Relaxed surfaces of TiTa2Sc2N5 (R-3m)

Miller indices refer to the conventional cell with roughly a = 3.0 Å, c = 39.1 Å. A slab's termination, or an adsorbate's site, needn't be the most stable one. Unless it was free, the lattice is the bulk crystal's, which may come from another functional.

A (01-12) slab (20 N, 8 Sc, 8 Ta and 4 Ti atoms), relaxed in r2SCAN:
40
Lattice="3.0475 0 0 0 13.2363 0 0 0 26.9225" pbc="T T F"
Ta 0 10.336 7.789
N 1.524 8.878 8.153
N 1.524 11.515 8.662
Sc 0 7.402 8.811
N 1.524 5.983 9.437
Ti 0 12.481 9.787
Sc 0 4.563 10.159
Ta 1.524 9.858 10.195
N 1.524 0.398 10.623
N 0 8.409 10.768
N 1.524 3.103 10.874
N 0 11.053 11.229
Sc 1.524 6.974 11.443
Ta 0 1.673 11.553
N 0 5.554 12.091
Ti 1.524 12.2 12.25
Sc 1.524 4.166 12.814
Ta 0 9.447 12.756
N 0 0.136 13.171
N 1.524 8.022 13.412
N 0 2.758 13.511
N 1.524 10.644 13.752
Sc 0 6.614 14.108
Ta 1.524 1.333 14.166
Ti 0 11.817 14.672
N 1.524 5.226 14.831
Ta 1.524 9.107 15.369
Sc 0 3.806 15.48
N 1.524 12.963 15.694
N 0 7.678 16.048
N 1.524 2.372 16.155
N 0 10.382 16.299
Ta 0 0.922 16.727
Sc 1.524 6.217 16.763
Ti 1.524 11.536 17.135
N 0 4.798 17.486
Sc 1.524 3.378 18.112
N 0 12.501 18.26
N 0 1.902 18.769
Ta 1.524 0.445 19.133

A (01-15) slab (25 N, 10 Sc, 10 Ta and 5 Ti atoms, net moment 1.1 μB), relaxed in r2SCAN with the first 20 atoms held:
50
Lattice="3.0475 0 0 1.5238 13.8366 0 0 0 28.6275" pbc="T T F"
Sc 1.524 5.504 12.014
N 3.048 3.982 12.432
N 1.524 12.215 12.409
N 3.048 9.585 12.455
Sc 1.524 2.46 12.849
N 3.048 0.905 13.256
Ta 3.048 7.75 13.695
Ti 1.524 10.481 13.683
Ta 3.048 13.211 13.671
N 1.524 6.219 14.11
Sc 3.048 4.665 14.516
N 1.524 3.143 14.934
N 3.048 11.376 14.911
N 1.524 8.746 14.957
Sc 3.048 1.621 15.352
N 1.524 0.066 15.758
Ta 1.524 6.911 16.197
Ti 3.048 9.641 16.185
Ta 1.524 12.372 16.173
N 3.048 5.38 16.612
N 3.048 11.213 7.808
Ti 1.524 11.921 8.737
Ta 3.048 9.473 8.917
N 1.524 7.945 9.026
Sc 3.048 6.389 9.469
N 1.524 4.874 9.862
N 3.048 13.006 10.006
N 1.524 10.409 10.099
Sc 3.048 3.357 10.323
N 1.524 1.78 10.746
Ta 3.048 0.249 11.134
Ta 1.524 8.57 11.247
Ti 3.048 11.353 11.208
N 3.048 7.034 11.564
Sc 1.524 3.804 17.047
N 3.048 7.898 17.436
N 1.524 10.496 17.382
N 3.048 2.304 17.511
Sc 1.524 0.778 17.899
N 1.524 13.061 18.291
Ta 3.048 5.998 18.597
Ta 3.048 11.513 18.598
Ti 1.524 8.714 18.742
N 1.524 4.556 19.181
Sc 3.048 2.951 19.594
N 3.048 9.63 19.861
N 1.524 1.396 20.036
Sc 1.524 13.721 20.396
N 3.048 12.155 20.773
Ta 1.524 10.654 20.907

A (01-18) slab (25 N, 10 Sc, 10 Ta and 5 Ti atoms, net moment 0.9 μB), relaxed in r2SCAN:
50
Lattice="3.0475 0 0 0 14.8875 0 0 0 26.9252" pbc="T T F"
N 0 10.36 7.75
N 1.524 6.984 8.429
Sc 0 5.342 8.567
Ta 0 8.504 8.595
N 1.524 3.775 8.682
Ti 1.524 11.051 8.707
Sc 0 2.146 8.886
N 1.524 0.486 9.069
Ta 0 13.843 9.43
N 1.524 9.263 9.888
N 0 11.831 10.224
N 0 5.628 10.745
Ta 1.524 7.207 10.719
Sc 1.524 4.028 10.88
N 0 2.456 11.035
Ti 0 9.967 11.15
Sc 1.524 0.896 11.278
N 0 14.171 11.48
Ta 1.524 12.576 11.657
N 0 7.987 12.112
N 1.524 10.58 12.548
Ta 0 5.947 12.962
N 1.524 4.371 13.083
Sc 0 2.772 13.271
N 1.524 1.205 13.463
Ti 1.524 8.649 13.463
Sc 0 14.526 13.654
N 1.524 12.927 13.842
Ta 0 11.351 13.963
N 1.524 6.718 14.378
N 0 9.311 14.813
Ta 1.524 4.722 15.268
N 0 3.127 15.445
Sc 1.524 1.514 15.647
Ti 0 7.331 15.776
N 0 14.842 15.89
Sc 1.524 13.27 16.045
Ta 1.524 10.091 16.207
N 0 11.67 16.18
N 0 5.467 16.701
N 1.524 8.035 17.037
Ta 0 3.455 17.495
N 1.524 1.924 17.857
Sc 0 0.265 18.039
Ti 1.524 6.247 18.218
N 1.524 13.523 18.243
Ta 0 8.794 18.33
Sc 0 11.956 18.358
N 1.524 10.314 18.496
N 0 6.938 19.176

A (0 1 -1 11) slab (25 N, 10 Sc, 10 Ta and 5 Ti atoms, net moment 2.4 μB), relaxed in r2SCAN with the first 17 atoms held:
50
Lattice="3.0475 0 0 1.5238 16.3019 0 0 0 24.8394" pbc="T T F"
Sc 3.048 4.224 10.566
N 1.524 5.801 10.636
Sc 3.048 7.378 10.706
N 1.524 8.982 10.796
Ta 3.048 10.566 10.871
N 1.524 15.21 11.018
Ti 1.524 13.168 11.698
N 1.524 11.126 12.378
Ta 3.048 15.771 12.524
N 3.048 1.053 12.6
Sc 1.524 2.657 12.69
N 3.048 4.234 12.76
Sc 1.524 5.811 12.83
N 3.048 7.415 12.92
Ta 1.524 8.999 12.995
N 3.048 13.644 13.142
Ti 3.048 11.602 13.822
Ti 1.524 16.16 7.657
N 3.048 4.163 8.308
N 1.524 14.24 8.269
Ta 1.524 2.604 8.423
Sc 1.524 5.825 8.423
N 3.048 7.451 8.469
Sc 1.524 9.005 8.573
N 3.048 10.66 8.604
N 1.524 0.44 8.943
Ta 1.524 12.184 8.932
Ti 3.048 14.66 9.508
N 3.048 12.692 10.337
Ta 3.048 0.998 10.436
N 1.524 2.607 10.498
N 3.048 9.577 14.517
Ta 1.524 14.234 14.625
N 3.048 15.788 14.793
Sc 3.048 1.067 14.868
N 1.524 2.638 14.962
Sc 3.048 4.21 14.956
N 1.524 5.823 15.013
Ta 3.048 7.454 15.097
N 1.524 12.106 15.15
Ti 1.524 9.858 16.228
Ta 3.048 12.6 16.526
N 1.524 7.943 16.558
N 1.524 14.109 16.909
Sc 3.048 15.745 16.995
N 3.048 1.003 17.098
Sc 1.524 2.635 17.131
Ta 1.524 5.865 17.055
N 3.048 10.703 17.133
N 3.048 4.3 17.199

A (0 1 -1 11) slab (50 N, 20 Sc, 20 Ta and 10 Ti atoms, net moment 0.3 μB), relaxed in r2SCAN:
100
Lattice="6.0951 0 0 1.5238 16.3019 0 0 0 25.5195" pbc="T T F"
Ti 1.524 16.274 7.863
N 6.095 4.149 8.332
N 3.048 4.158 8.285
N 1.524 14.305 8.276
Sc 1.528 5.829 8.362
Sc 4.567 5.82 8.364
N 3.047 7.473 8.379
N 6.096 7.473 8.377
N 4.572 14.112 8.38
Ta 1.5 2.614 8.476
Ta 4.595 2.613 8.476
Sc 4.572 9.016 8.474
Sc 1.524 9.056 8.481
N 3.049 10.694 8.569
N 6.095 10.695 8.569
Ta 4.572 12.136 8.934
Ta 1.523 12.257 8.95
N 1.502 0.469 8.995
N 4.593 0.468 8.995
Ti 3.118 14.686 9.457
Ti 6.025 14.686 9.458
N 3.056 12.712 10.35
Ta 3.047 0.973 10.449
N 6.087 12.714 10.352
Ta 6.095 1.008 10.534
N 1.528 2.615 10.538
N 4.567 2.615 10.538
N 1.523 5.829 10.528
N 4.572 5.827 10.528
Sc 3.047 4.239 10.554
Sc 6.095 4.25 10.574
Sc 3.047 7.407 10.593
Sc 6.096 7.408 10.597
N 1.523 9.019 10.661
N 4.572 9.013 10.664
Ta 3.048 10.578 10.851
Ta 6.095 10.577 10.851
N 1.524 15.199 11.123
N 4.571 15.195 11.074
Ti 1.527 13.231 11.688
Ti 4.568 13.226 11.707
N 1.525 11.139 12.364
N 4.57 11.137 12.364
Ta 3.049 15.768 12.607
Ta 6.094 15.768 12.608
N 3.047 1.038 12.683
N 6.096 1.036 12.719
Sc 1.525 2.648 12.733
Sc 4.57 2.648 12.733
N 3.048 4.235 12.757
N 6.095 4.234 12.763
Sc 1.523 5.82 12.787
Sc 4.572 5.821 12.786
N 3.047 7.432 12.8
N 6.095 7.431 12.836
Ta 1.522 9.003 12.913
Ta 4.573 9.002 12.912
N 3.047 13.631 13.156
N 6.096 13.633 13.155
Ti 3.044 11.539 13.832
Ti 6.098 11.545 13.813
N 3.047 9.571 14.396
N 6.096 9.576 14.446
Ta 1.524 14.192 14.669
Ta 4.572 14.193 14.668
Sc 3.047 1.06 14.922
Sc 6.095 1.061 14.927
Sc 3.047 4.218 14.946
N 3.048 15.751 14.858
N 6.095 15.757 14.856
N 1.525 2.64 14.992
N 4.57 2.641 14.992
Sc 6.095 4.229 14.966
N 1.519 5.853 14.981
N 4.576 5.853 14.981
Ta 3.047 7.46 14.986
Ta 6.095 7.495 15.071
N 1.516 12.058 15.17
N 4.579 12.057 15.167
Ti 1.454 10.084 16.062
Ti 4.641 10.084 16.061
N 1.546 8 16.525
N 4.549 8 16.524
Ta 3.048 12.513 16.57
Ta 6.094 12.634 16.585
Ta 1.547 5.855 17.044
Ta 4.548 5.856 17.044
N 1.523 14.076 16.951
N 4.572 14.075 16.95
Sc 3.048 15.714 17.038
Sc 6.094 15.754 17.046
N 3.047 0.996 17.143
N 6.095 0.995 17.141
N 6.094 10.658 17.139
Sc 1.519 2.639 17.157
Sc 4.575 2.648 17.156
N 3.048 4.32 17.187
N 6.095 4.31 17.235
N 3.048 10.465 17.243
Ti 3.047 8.496 17.657
